Relaxed point defects in Sn7Hf5O24 (Pmmm)

Each is one defect in a periodic cell, named by the atoms that it adds and removes. Nearby atoms may have rearranged, and its site needn't be the most stable one. Unless it was free, the lattice is the bulk crystal's, which may come from another functional.

One interstitial H atom (HHf20O96Sn28, charge +1), loosely relaxed in r2SCAN+rVV10:
145
Lattice="0 6.751 -6.3966 0 6.751 6.3966 20.3836 0 0" pbc="T T T"
O 0.006 5.43 -4.794
O 6.828 5.4 -4.806
O 13.584 5.457 -4.794
Sn 3.318 6.729 -4.775
Sn 17.013 6.753 -4.796
O 6.752 8.013 -4.822
O 0.007 8.056 -4.795
O 13.573 8.08 -4.8
Sn 10.273 6.783 -4.743
Hf 10.194 3.398 -3.199
O 12.262 3.406 -3.2
O 14.916 3.38 -3.204
Hf 16.999 3.376 -3.199
O 2.05 6.739 -3.173
O 4.706 6.717 -3.208
Hf 6.787 6.723 -3.198
O 18.324 6.749 -3.197
Sn 20.375 6.744 -3.194
O 8.88 6.794 -3.208
O 11.544 6.767 -3.156
Hf 13.636 6.769 -3.19
O 15.691 6.762 -3.198
O 1.326 10.111 -3.198
Hf 3.393 10.105 -3.197
O 5.478 10.101 -3.196
O 8.121 10.074 -3.203
O 19.068 10.122 -3.199
O 3.401 2.035 -1.596
O 10.228 2.085 -1.588
O 16.988 2.061 -1.598
Sn 6.793 3.328 -1.6
Sn 0.003 3.366 -1.599
Sn 13.61 3.392 -1.605
O 3.411 4.668 -1.6
O 10.163 4.722 -1.607
O 16.988 4.692 -1.601
O 0.001 5.428 -1.597
O 6.835 5.394 -1.598
O 13.608 5.451 -1.599
Sn 3.384 6.728 -1.595
Sn 10.192 6.789 -1.588
Sn 17.016 6.753 -1.595
O 6.78 8.026 -1.6
O 0 8.058 -1.596
O 13.599 8.084 -1.594
O 3.413 8.79 -1.595
O 10.203 8.845 -1.597
O 16.99 8.813 -1.596
Sn 0 10.119 -1.599
Sn 6.796 10.081 -1.599
Sn 13.596 10.145 -1.597
O 3.391 11.425 -1.602
O 16.988 11.446 -1.601
O 10.134 11.493 -1.586
Hf 13.622 0.011 0
O 15.679 0.005 0
O 8.824 0.281 0
H 8.675 1.269 -0.003
O 8.154 3.188 0
O 1.328 3.366 0
Hf 3.393 3.359 0
O 5.486 3.366 0
O 12.284 3.414 0
O 14.918 3.375 0
Hf 16.998 3.379 0
O 19.069 3.365 0
Hf 10.252 3.457 0.001
Sn 0.004 6.743 0
O 2.069 6.733 0.001
O 4.715 6.717 0.001
Hf 6.781 6.711 0
O 18.33 6.745 0
O 8.865 6.771 0
O 11.519 6.757 0
Hf 13.615 6.764 0
O 15.686 6.757 0
O 1.324 10.113 0
Hf 3.388 10.108 0.001
O 5.476 10.129 0
O 8.12 10.089 0
Hf 10.197 10.148 0
Hf 16.993 10.13 0
O 19.066 10.132 0
O 12.26 10.158 0
O 14.912 10.15 0
Hf 6.597 13.415 0.001
O 2.041 13.488 0
O 4.628 13.459 0.001
O 11.494 13.49 0
O 18.321 13.5 0
Sn 20.373 13.494 0
O 3.401 2.035 1.597
O 10.229 2.086 1.59
O 16.988 2.061 1.599
Sn 6.793 3.328 1.601
Sn 0.003 3.366 1.6
Sn 13.61 3.392 1.606
O 3.411 4.668 1.6
O 10.163 4.722 1.607
O 16.988 4.692 1.6
O 0.001 5.427 1.598
O 6.835 5.394 1.6
O 13.608 5.451 1.6
Sn 3.384 6.728 1.596
Sn 10.192 6.789 1.589
Sn 17.016 6.753 1.595
O 6.781 8.026 1.6
O 0 8.058 1.597
O 13.599 8.084 1.594
O 3.413 8.79 1.597
O 10.204 8.845 1.599
O 16.99 8.813 1.598
Sn 0 10.119 1.599
Sn 6.796 10.082 1.6
Sn 13.596 10.145 1.597
O 3.391 11.425 1.602
O 16.988 11.446 1.6
O 10.132 11.493 1.586
Hf 10.194 3.397 3.2
O 12.262 3.406 3.201
O 14.916 3.38 3.204
Hf 16.999 3.376 3.199
O 2.05 6.739 3.174
O 4.706 6.717 3.209
Hf 6.787 6.723 3.199
O 18.324 6.749 3.197
Sn 20.375 6.744 3.194
O 8.88 6.794 3.208
O 11.544 6.767 3.156
Hf 13.636 6.769 3.191
O 15.691 6.762 3.198
O 1.326 10.111 3.198
Hf 3.393 10.105 3.198
O 5.478 10.101 3.197
O 8.122 10.074 3.203
O 19.068 10.122 3.199
Sn 10.274 6.783 4.743
O 0.006 5.43 4.795
O 6.828 5.4 4.808
O 13.583 5.457 4.795
Sn 3.318 6.729 4.776
Sn 17.014 6.753 4.796
O 6.753 8.013 4.823
O 0.007 8.056 4.795
O 13.573 8.08 4.8

One interstitial H atom (HHf20O96Sn28, charge -1), loosely relaxed in r2SCAN+rVV10:
145
Lattice="0 6.751 -6.3966 0 6.751 6.3966 20.3836 0 0" pbc="T T T"
O 0.038 5.395 -4.802
O 13.566 5.426 -4.797
O 6.807 5.455 -4.795
Sn 16.975 6.722 -4.804
Sn 3.391 6.791 -4.798
Sn 10.189 6.755 -4.798
O 20.332 8.045 -4.791
O 6.808 8.087 -4.799
O 13.567 8.056 -4.8
Hf 3.392 3.401 -3.197
O 5.476 3.403 -3.199
O 8.115 3.385 -3.198
Hf 10.183 3.378 -3.199
Hf 13.585 6.741 -3.199
O 15.642 6.744 -3.198
O 18.273 6.697 -3.199
Sn 20.328 6.684 -3.198
O 4.722 6.759 -3.198
Hf 6.79 6.766 -3.198
O 8.866 6.76 -3.199
O 11.504 6.754 -3.199
O 2.045 6.962 -3.198
H 1.516 8.816 -3.199
O 1.387 9.811 -3.197
O 12.265 10.12 -3.199
O 14.898 10.108 -3.199
Hf 16.975 10.102 -3.199
O 16.945 2.034 -1.602
O 3.449 2.097 -1.592
O 10.193 2.063 -1.6
Sn 0.001 3.339 -1.611
Sn 6.786 3.395 -1.602
Sn 13.58 3.364 -1.605
O 3.384 4.724 -1.607
O 10.19 4.694 -1.602
O 16.927 4.662 -1.602
O 0.038 5.394 -1.596
O 13.566 5.426 -1.599
O 6.807 5.455 -1.601
Sn 16.976 6.722 -1.593
Sn 3.391 6.79 -1.599
Sn 10.189 6.755 -1.599
O 20.33 8.045 -1.605
O 6.807 8.087 -1.599
O 13.567 8.056 -1.599
O 10.19 8.816 -1.597
O 16.966 8.789 -1.598
O 3.482 8.86 -1.611
Sn 6.847 10.144 -1.579
Sn 13.586 10.115 -1.599
O 10.189 11.443 -1.599
O 16.953 11.408 -1.599
O 3.389 11.468 -1.616
Sn 20.304 10.095 -1.544
O 2.081 0.043 0.005
O 4.728 0.007 -0.003
Hf 6.788 0.014 -0.001
O 8.868 0.01 -0.001
O 1.324 3.334 0.005
Hf 3.383 3.404 -0.002
O 5.485 3.416 0.009
O 8.135 3.384 -0.022
Hf 10.206 3.378 -0.004
O 12.26 3.371 -0.001
O 14.884 3.356 -0.002
Hf 16.956 3.351 -0.008
O 19.017 3.366 -0.046
Sn -0.001 6.724 0.001
O 11.506 6.747 -0.001
Hf 13.586 6.741 0.001
O 15.644 6.734 0.005
O 18.301 6.699 0.002
O 2.08 6.795 -0.005
O 4.728 6.758 0.003
Hf 6.788 6.765 0
O 8.868 6.761 0
O 1.324 10.084 -0.005
O 8.135 10.135 0.021
Hf 10.206 10.13 0.003
O 12.26 10.122 0
O 14.885 10.108 0.001
Hf 16.956 10.102 0.007
O 19.017 10.117 0.046
Hf 3.384 10.155 0.001
O 5.485 10.167 -0.009
Sn -0.001 13.476 -0.002
O 11.506 13.498 0
Hf 13.586 13.492 -0.001
O 15.645 13.485 -0.006
O 18.301 13.45 -0.002
Sn 20.305 3.344 1.542
O 16.966 2.038 1.598
O 3.48 2.109 1.61
O 10.19 2.065 1.597
Sn 6.846 3.393 1.578
Sn 13.586 3.364 1.599
O 3.388 4.717 1.614
O 10.188 4.692 1.597
O 16.952 4.657 1.598
O 0.068 5.384 1.618
O 6.823 5.45 1.6
O 13.568 5.423 1.599
Sn 16.989 6.722 1.6
Sn 3.384 6.79 1.598
Sn 10.191 6.753 1.599
O 20.359 8.042 1.598
O 6.798 8.083 1.598
O 13.565 8.054 1.599
O 3.449 8.849 1.594
O 10.193 8.814 1.6
O 16.944 8.785 1.602
Sn 0 10.09 1.611
Sn 6.787 10.146 1.602
Sn 13.58 10.115 1.604
O 10.19 11.445 1.6
O 16.927 11.413 1.601
O 3.385 11.475 1.607
Hf 3.573 3.441 3.197
O 5.556 3.412 3.198
O 8.144 3.381 3.198
Hf 10.208 3.378 3.198
O 19.061 3.376 3.198
O 4.728 6.75 3.198
O 11.508 6.742 3.198
Hf 13.591 6.74 3.198
O 15.649 6.723 3.198
O 18.304 6.707 3.198
Sn 20.381 6.737 3.199
O 2.081 6.794 3.198
Hf 6.792 6.769 3.198
O 8.87 6.764 3.198
O 1.337 10.091 3.198
O 12.25 10.123 3.198
O 14.889 10.107 3.198
Hf 16.979 10.102 3.198
O 19.041 10.116 3.198
O 0.068 5.383 4.778
O 6.823 5.45 4.796
O 13.568 5.423 4.798
Sn 16.989 6.721 4.795
Sn 3.385 6.791 4.798
Sn 10.191 6.753 4.797
O 20.359 8.043 4.799
O 6.798 8.083 4.797
O 13.564 8.055 4.796

One interstitial H atom (HHf20O96Sn28, atomic moments summing to 0.9 μB), loosely relaxed in r2SCAN+rVV10:
145
Lattice="0 6.751 -6.3966 0 6.751 6.3966 20.3836 0 0" pbc="T T T"
O 0.041 5.401 -4.801
O 13.579 5.422 -4.797
O 6.793 5.459 -4.796
Sn 16.981 6.718 -4.802
Sn 3.386 6.792 -4.8
Sn 10.189 6.757 -4.798
O 20.332 8.043 -4.791
O 6.794 8.091 -4.799
O 13.581 8.053 -4.799
Hf 3.394 3.402 -3.199
O 5.467 3.408 -3.199
O 8.11 3.388 -3.199
Hf 10.184 3.379 -3.199
Hf 13.588 6.738 -3.198
O 15.656 6.741 -3.199
O 18.287 6.691 -3.198
Sn 20.33 6.686 -3.199
O 4.704 6.76 -3.199
Hf 6.788 6.769 -3.199
O 8.862 6.762 -3.199
O 11.509 6.755 -3.199
O 2.033 6.963 -3.198
H 1.515 8.826 -3.198
O 1.374 9.818 -3.198
O 12.271 10.118 -3.199
O 14.908 10.104 -3.199
Hf 16.972 10.099 -3.199
O 16.967 2.029 -1.602
O 3.429 2.097 -1.592
O 10.193 2.064 -1.6
Sn -0.001 3.339 -1.611
Sn 6.785 3.399 -1.603
Sn 13.582 3.36 -1.604
O 3.362 4.727 -1.607
O 10.191 4.696 -1.602
O 16.944 4.659 -1.601
O 0.041 5.401 -1.596
O 13.579 5.422 -1.599
O 6.793 5.459 -1.6
Sn 16.981 6.718 -1.595
Sn 3.386 6.792 -1.597
Sn 10.189 6.757 -1.599
O 20.331 8.043 -1.606
O 6.793 8.091 -1.599
O 13.581 8.052 -1.599
O 10.19 8.817 -1.597
O 16.989 8.783 -1.599
O 3.459 8.859 -1.614
Sn 6.847 10.148 -1.579
Sn 13.588 10.111 -1.599
O 10.189 11.445 -1.598
O 16.971 11.406 -1.599
O 3.37 11.471 -1.615
Sn 20.303 10.096 -1.544
O 2.068 0.046 0.004
O 4.712 0.01 -0.004
Hf 6.787 0.018 -0.001
O 8.864 0.012 -0.001
O 1.314 3.333 0.008
Hf 16.954 3.347 -0.008
Hf 3.387 3.405 -0.001
O 5.476 3.418 0.01
O 8.131 3.387 -0.023
Hf 10.206 3.38 -0.004
O 12.265 3.368 -0.001
O 14.893 3.351 -0.002
O 19.026 3.367 -0.044
Sn -0.002 6.724 0.002
O 11.511 6.748 -0.001
Hf 13.589 6.737 0
O 15.661 6.731 0.004
O 18.313 6.694 0.002
O 2.068 6.798 -0.004
O 4.712 6.761 0.004
Hf 6.787 6.769 0.001
O 8.864 6.763 0
O 1.314 10.083 -0.008
O 8.131 10.138 0.022
Hf 10.206 10.131 0.003
O 12.265 10.119 0
O 14.893 10.103 0.001
Hf 16.954 10.098 0.007
O 19.026 10.118 0.043
Hf 3.387 10.156 0.001
O 5.476 10.17 -0.01
O 18.313 13.445 -0.002
Sn -0.001 13.475 -0.002
O 11.511 13.499 0
Hf 13.589 13.488 -0.001
O 15.661 13.482 -0.005
Sn 20.303 3.345 1.544
O 16.989 2.032 1.599
O 3.458 2.108 1.614
O 10.19 2.066 1.597
Sn 6.847 3.397 1.578
Sn 13.588 3.36 1.599
O 3.369 4.72 1.614
O 10.189 4.694 1.597
O 16.971 4.655 1.598
O 0.068 5.386 1.617
O 13.582 5.419 1.599
O 6.811 5.453 1.6
Sn 16.994 6.717 1.6
Sn 3.378 6.791 1.599
Sn 10.192 6.755 1.599
O 20.357 8.037 1.597
O 6.783 8.087 1.598
O 13.578 8.051 1.599
O 3.428 8.848 1.593
O 10.193 8.815 1.601
O 16.966 8.78 1.602
Sn -0.001 10.09 1.611
Sn 6.785 10.15 1.602
Sn 13.582 10.111 1.603
O 10.191 11.448 1.6
O 16.944 11.41 1.6
O 3.363 11.478 1.606
Hf 3.574 3.447 3.198
O 5.549 3.417 3.198
O 8.142 3.384 3.198
Hf 10.209 3.379 3.198
O 19.074 3.38 3.198
O 11.513 6.742 3.198
Hf 13.594 6.737 3.198
O 15.665 6.72 3.198
O 18.315 6.701 3.198
Sn 20.38 6.736 3.198
O 2.068 6.794 3.198
O 4.713 6.75 3.198
Hf 6.791 6.773 3.198
O 8.866 6.766 3.198
O 1.328 10.09 3.198
O 12.255 10.121 3.198
O 14.897 10.102 3.198
Hf 16.976 10.099 3.198
O 19.05 10.116 3.198
O 0.067 5.386 4.779
O 13.581 5.419 4.798
O 6.811 5.453 4.797
Sn 16.994 6.717 4.795
Sn 3.378 6.791 4.797
Sn 10.192 6.755 4.797
O 20.357 8.037 4.8
O 6.783 8.087 4.797
O 13.578 8.051 4.796
